Relaxed surfaces of GeZrO4 (I41/a)

Miller indices refer to the conventional cell with roughly a = 4.9 Å, c = 10.6 Å. A slab's termination, or an adsorbate's site, needn't be the most stable one. Unless it was free, the lattice is the bulk crystal's, which may come from another functional.

A (101) slab with Ge4O6 beyond the crystal's formula (12 Ge, 38 O and 8 Zr atoms), relaxed in r2SCAN:
58
Lattice="6.3191 0 0 -2.5622 8.9914 0 0 0 25.8285" pbc="T T F"
O 0.825 2.444 7.556
Ge 1.449 8.558 7.624
O -0.405 8.783 8.115
Ge -0.105 3.819 8.223
O 0.163 5.513 8.194
O 4.456 1.205 8.278
O 4.346 3.842 8.312
Ge 1.375 1.182 8.782
Ge 3.657 4.87 9.549
O 1.916 7.667 9.481
O -0.03 3.131 9.84
O 0.11 0.541 9.898
O 1.964 4.863 9.888
O 4.436 6.368 9.926
O 2.448 2.011 9.964
Zr 0.439 6.515 10.042
Zr 4.656 1.83 10.075
O 3.93 3.838 11.074
Zr 3.497 7.883 11.145
O -0.581 8.1 11.155
Zr 1.482 3.303 11.347
O 4.396 0.418 11.595
O 0.066 5.01 11.576
O 1.76 6.849 11.921
O -0.233 2.366 12.062
Ge 2.824 0.065 12.371
Ge 4.868 4.71 12.383
O 2.333 1.768 12.675
O 4.195 6.286 12.745
O -2.317 8.771 13.083
O 2.108 4.298 13.154
Ge 5.891 1.355 13.445
Ge 1.616 6.001 13.458
O 4.674 3.699 13.767
O 0.118 8.208 13.908
O 0.044 5.647 14.234
O 4.375 1.056 14.252
Zr 2.959 2.763 14.481
O 2.46 6.957 14.673
Zr -1.619 7.174 14.683
O 0.511 2.228 14.754
Zr -0.215 4.235 15.754
Zr 1.44 8.542 15.787
O 2.476 1.202 15.941
O 1.993 4.055 15.865
O 4.331 5.524 15.931
O 3.761 8.689 15.902
O 4.471 2.934 15.988
Ge 0.783 1.196 16.28
O -0.037 7.39 16.347
Ge 3.065 4.884 17.047
O 0.094 2.224 17.517
O 4.277 0.552 17.634
Ge 4.545 2.247 17.605
O -0.015 4.86 17.55
O 2.284 6.273 17.713
Ge 0.43 6.499 18.204
O 3.616 3.621 18.273

A (101) slab with GeZrO2 beyond the crystal's formula (12 Ge, 46 O and 12 Zr atoms), relaxed in r2SCAN:
70
Lattice="4.8724 0 0 0 11.6611 0 0 0 27.9745" pbc="T T F"
O 4.838 2.658 7.543
Ge 0.595 6.602 7.519
O 4.467 5.16 8.31
Ge 3.933 1.562 8.489
O 1.926 5.741 8.648
O 2.099 10.54 8.579
O 4.466 7.698 8.718
O 2.228 1.715 8.802
O 4.538 11.591 8.761
Zr 0.999 3.848 8.994
Zr 3.631 9.582 9.237
Zr 3.499 6.149 9.921
Zr 1.363 0.096 10.056
O 4.715 2.209 10.072
O 2.404 8.043 10.062
O 2.701 4.003 10.311
O 0.389 9.815 10.575
O 0.227 4.75 10.799
O 2.859 10.565 10.972
Ge 3.502 2.796 11.307
Ge 1.197 8.42 11.277
O 2.324 1.5 11.547
O 4.714 7.325 11.548
O 0.139 0.335 11.93
O 2.44 6.194 11.883
Ge 1.177 5.029 12.271
Ge 3.767 10.872 12.455
O 4.5 2.886 12.752
O 2.016 8.62 12.834
O 2.11 3.694 13.002
O 4.489 9.464 13.242
Zr 1.191 1.583 13.374
O 4.794 5.462 13.448
Zr 3.641 7.381 13.411
O 2.398 11.292 13.512
O 0.038 0.092 14.462
O 2.515 5.922 14.527
Zr 3.667 4.004 14.563
Zr 1.245 9.801 14.601
O 2.819 1.921 14.733
O 0.326 7.69 14.972
O 0.42 2.764 15.141
O 2.809 8.498 15.223
Ge 3.541 0.512 15.52
Ge 1.26 6.355 15.703
O 2.297 11.049 16.045
O 4.868 5.191 16.091
O 2.595 4.059 16.427
O 0.113 9.884 16.428
Ge 1.239 2.965 16.697
Ge 3.806 8.588 16.668
O 4.45 0.819 17.003
O 2.209 6.634 17.176
O 2.047 1.569 17.399
O 4.607 7.381 17.663
O 0.032 3.341 17.912
O 2.594 9.175 17.903
Zr 1.073 11.288 17.918
Zr 3.81 5.235 18.053
Zr 3.678 1.802 18.738
Zr 1.438 7.537 18.98
O 0.208 9.669 19.173
O 2.771 11.455 19.214
O 2.842 3.687 19.256
O 0.51 5.644 19.327
O 0.337 0.845 19.396
Ge 3.376 9.822 19.486
O 2.842 6.224 19.665
O 2.471 8.726 20.431
Ge 1.841 4.782 20.456

A (101) slab (6 Ge, 24 O and 6 Zr atoms), relaxed in r2SCAN:
36
Lattice="4.8724 0 0 -2.4362 5.8306 0 0 0 27.9745" pbc="T T F"
O 0.008 2.657 7.467
Ge 3.893 1.638 8.398
O -0.463 4.989 8.527
O 1.999 5.817 8.681
O 2.22 1.847 8.805
Zr 1.024 3.88 8.954
Zr 1.253 0.207 10.041
O -0.15 2.212 10.026
O 2.701 4.031 10.444
O 0.305 4.723 10.873
Ge 3.532 2.749 11.294
O 2.293 1.512 11.547
O 0.057 0.355 11.929
Ge 1.249 5.014 12.338
O -0.396 2.846 12.778
O 2.077 3.663 13.133
Zr 1.19 1.555 13.402
O -0.069 5.458 13.452
O 0.069 0.095 14.523
Zr -1.19 3.999 14.572
O 2.795 1.891 14.842
O 0.396 2.708 15.197
Ge 3.624 0.539 15.636
O -0.057 5.199 16.046
O 2.579 4.042 16.427
Ge 1.34 2.805 16.68
O -0.305 0.83 17.101
O 2.172 1.523 17.53
O 0.15 3.342 17.949
Zr -1.253 5.347 17.933
Zr 3.848 1.674 19.021
O 2.652 3.706 19.17
O 0.437 5.567 19.293
O 0.463 0.565 19.448
Ge 0.979 3.916 19.576
O -0.008 2.897 20.507

A (101) slab with GeZrO2 beyond the crystal's formula (6 Ge, 22 O and 6 Zr atoms), relaxed in r2SCAN:
34
Lattice="4.8724 0 0 -2.4362 5.8306 0 0 0 27.1734" pbc="T T F"
Ge 3.133 0.513 7.175
O -0.23 4.822 7.942
O 2.09 1.679 8.336
O 2.066 5.61 8.321
Zr 1.213 3.666 8.83
Zr 1.173 0.205 9.583
O -0.012 2.155 9.631
O 2.845 3.927 10.057
O 0.369 4.729 10.459
Ge 3.659 2.57 10.845
O 2.312 1.477 11.149
O 0.067 0.338 11.499
Ge 1.243 5.025 11.967
O -0.386 2.82 12.38
O 2.061 3.67 12.758
Zr 1.219 1.573 13.008
O -0.073 5.451 13.072
O 0.073 0.103 14.101
Zr -1.219 3.981 14.165
O 2.812 1.884 14.415
O 0.386 2.733 14.794
Ge 3.63 0.529 15.207
O -0.067 5.216 15.675
O 2.56 4.077 16.024
Ge 1.213 2.984 16.329
O 4.503 0.825 16.714
O 2.028 1.626 17.116
O 0.012 3.399 17.543
Zr -1.173 5.349 17.591
Zr 3.66 1.888 18.343
O 2.782 3.874 18.837
O 0.37 5.774 18.852
O 0.23 0.732 19.231
Ge 1.739 5.041 19.998

A (101) slab with Ge2O2 beyond the crystal's formula (14 Ge, 50 O and 12 Zr atoms), relaxed in r2SCAN:
76
Lattice="4.8724 0 0 0 11.6611 0 0 0 29.3867" pbc="T T F"
Ge 1.413 8.102 7.3
O 4.623 7.65 7.854
O 2.179 6.361 7.995
O 0.029 0.561 8.182
Ge 1.344 5.348 9.097
O 2.007 8.708 9.09
Ge 3.907 11.273 9.176
O 4.338 2.86 9.264
O 1.958 3.727 9.328
Zr 3.666 7.598 9.514
O 2.22 11.436 9.543
O 4.552 5.509 9.559
O 4.448 9.664 9.587
Zr 1.004 1.819 9.663
O 2.242 5.932 10.645
O 4.724 0.233 10.774
Zr 3.63 3.959 10.77
Zr 1.306 9.791 10.768
O 0.316 7.781 11.085
O 2.649 1.979 11.194
O 0.281 2.704 11.592
O 2.759 8.501 11.555
Ge 3.523 0.72 12.036
Ge 1.121 6.501 11.962
O 4.711 5.308 12.249
O 2.312 11.116 12.278
O 2.469 4.15 12.639
O 0.093 9.953 12.618
Ge 3.68 8.811 13.021
Ge 1.235 2.965 13.051
O 4.479 0.799 13.512
O 2.045 6.634 13.45
O 2.077 1.62 13.848
O 4.515 7.466 13.824
Zr 3.63 5.354 14.095
Zr 1.199 11.17 14.129
O 4.797 3.42 14.165
O 2.376 9.246 14.163
O 2.511 3.892 15.222
O 0.06 9.728 15.223
Zr 3.678 1.959 15.292
Zr 1.237 7.803 15.258
O 0.359 5.693 15.539
O 2.794 11.508 15.563
O 0.391 0.679 15.936
O 2.83 6.513 15.875
Ge 1.201 4.347 16.336
Ge 3.629 10.163 16.366
O 4.84 3.163 16.748
O 2.343 9.021 16.769
O 2.598 2.004 17.138
O 0.124 7.858 17.109
Ge 1.316 0.812 17.425
Ge 3.785 6.593 17.35
O 2.155 4.609 17.795
O 4.55 10.473 17.832
O 4.66 5.333 18.193
O 2.12 11.192 18.301
Zr 3.678 3.353 18.616
O 2.584 7.08 18.613
Zr 1.13 9.182 18.619
O 0.194 1.381 18.741
Zr 1.432 5.493 19.723
O 2.756 1.804 19.828
O 0.216 7.538 19.844
O 2.86 9.309 19.8
Zr 3.643 11.376 19.872
O 0.478 3.585 20.059
O 2.971 4.452 20.123
Ge 3.402 7.701 20.211
Ge 1.092 1.964 20.29
O 0.429 10.266 20.297
O 2.407 6.752 21.205
O 0.258 0.952 21.392
O 2.686 11.324 21.532
Ge 1.024 10.872 22.087

A (101) slab (6 Ge, 24 O and 6 Zr atoms), relaxed in r2SCAN:
36
Lattice="4.8724 0 0 -2.4362 5.8306 0 0 0 27.205" pbc="T T F"
O -0.205 3.587 7.257
O 0.571 0.129 7.665
Zr 1.081 2.062 7.821
O 2.917 1.118 8.128
Ge -1.17 4.519 8.389
O 2.242 3.57 8.896
O 0.095 2.208 9.523
Ge 3.581 1.053 9.713
O -0.311 4.847 9.948
O 2.063 5.658 10.586
Zr 1.232 3.609 10.826
O 2.368 1.622 10.867
Zr 1.201 0.186 11.948
O 0.136 2.167 12.004
O 2.849 3.91 12.22
O 0.386 4.767 12.57
Ge 3.672 2.588 13.069
O 2.367 1.46 13.464
O 0.069 0.299 13.741
Ge 1.2 5.002 14.136
O -0.386 2.823 14.635
O 2.023 3.679 14.985
O -0.136 5.422 15.201
Zr 1.235 1.573 15.257
O 0.068 0.137 16.338
Zr -1.232 3.981 16.379
O 2.81 1.932 16.619
O 0.311 2.743 17.257
Ge 3.728 0.706 17.492
O -0.095 5.381 17.682
O 2.63 4.02 18.309
Ge 1.17 3.07 18.816
O 4.391 0.641 19.077
Zr -1.081 5.527 19.384
O 1.865 1.63 19.54
O 0.205 4.002 19.948
